Relaxed crystal structures

Tl2Ag2ZrS4 (C222), relaxed in r2SCAN+rVV10:
{"group": "C222", "cell": {"a": 5.98, "b": 12.9, "c": 5.969}, "sites": [["Tl", "4k", 0.25, 0.25, 0.2531], ["Ag", "2a", 0, 0, 0], ["Ag", "2c", 0.5, 0, 0.5], ["Zr", "2b", 0, 0.5, 0], ["S", "8l", 0.2312, 0.3883, 0.7698]]}

TlCuS2 (I-42d), relaxed in r2SCAN+rVV10:
{"group": "I-42d", "cell": {"a": 5.597, "c": 11.203}, "sites": [["Cu", "4a", 0, 0, 0], ["Tl", "4b", 0, 0, 0.5], ["S", "8d", 0.203, 0.25, 0.125]]}

TlGa3P4 (P-43m), relaxed in r2SCAN+rVV10:
{"group": "P-43m", "cell": {"a": 5.573}, "sites": [["Tl", "1a", 0, 0, 0], ["Ga", "3c", 0, 0.5, 0.5], ["P", "4e", 0.2632, 0.2632, 0.2632]]}

TlGa4P5 (I-4), relaxed in r2SCAN+rVV10:
{"group": "I-4", "cell": {"a": 8.755, "c": 5.549}, "sites": [["Tl", "2a", 0, 0, 0], ["Ga", "8g", 0.1954, 0.4005, 0.0009], ["P", "8g", 0.1078, 0.2125, 0.2716], ["P", "2d", 0, 0.5, 0.75]]}

TlGa4AsP4 (I-4), relaxed in r2SCAN+rVV10:
{"group": "I-4", "cell": {"a": 8.821, "c": 5.593}, "sites": [["Tl", "2a", 0, 0, 0], ["Ga", "8g", 0.1995, 0.3981, 0.0086], ["P", "8g", 0.1073, 0.2106, 0.2719], ["As", "2d", 0, 0.5, 0.75]]}

TlAl4As5 (I-4), relaxed in r2SCAN+rVV10:
{"group": "I-4", "cell": {"a": 9.106, "c": 5.77}, "sites": [["Tl", "2a", 0, 0, 0], ["Al", "8g", 0.1957, 0.4005, 0.0005], ["As", "8g", 0.1079, 0.2127, 0.2714], ["As", "2d", 0, 0.5, 0.75]]}

TlGa4As2P3 (C2), relaxed in r2SCAN+rVV10:
{"group": "C2", "cell": {"a": 12.532, "b": 5.63, "c": 8.878, "beta": 134.81}, "sites": [["Tl", "2a", 0, 0, 0], ["Ga", "4c", 0.1928, 0.0162, 0.7855], ["Ga", "4c", 0.396, 0.0218, 0.5896], ["As", "4c", 0.1062, 0.2879, 0.8945], ["P", "4c", 0.2145, 0.7454, 0.3243], ["P", "2b", 0, 0.7654, 0.5]]}

TlGa4AsP4 (P1), relaxed in r2SCAN+rVV10:
{"group": "P1", "cell": {"a": 6.823, "b": 6.836, "c": 5.589, "alpha": 65.95, "beta": 65.92, "gamma": 80.48}, "sites": [["Tl", "1a", 0, 0, 0], ["Ga", "1a", 0.6072, 0.2075, 0.5932], ["Ga", "1a", 0.4114, 0.788, 0.4163], ["Ga", "1a", 0.2074, 0.4121, 0.2042], ["Ga", "1a", 0.8001, 0.5973, 0.8083], ["As", "1a", 0.3258, 0.1052, 0.0648], ["P", "1a", 0.6876, 0.8947, 0.488], ["P", "1a", 0.1087, 0.679, 0.843], ["P", "1a", 0.899, 0.3235, 0.6252], ["P", "1a", 0.507, 0.502, 0.2531]]}

TlGa4AsP4 (R3m), relaxed in r2SCAN+rVV10:
{"group": "R3m", "cell": {"a": 3.936, "c": 48.826}, "sites": [["Tl", "3a", 0, 0, 0], ["Ga", "3a", 0, 0, 0.4012], ["Ga", "3a", 0, 0, 0.7983], ["Ga", "3a", 0, 0, 0.1953], ["Ga", "3a", 0, 0, 0.5922], ["P", "3a", 0, 0, 0.0526], ["P", "3a", 0, 0, 0.4495], ["P", "3a", 0, 0, 0.8465], ["P", "3a", 0, 0, 0.2436], ["As", "3a", 0, 0, 0.6418]]}
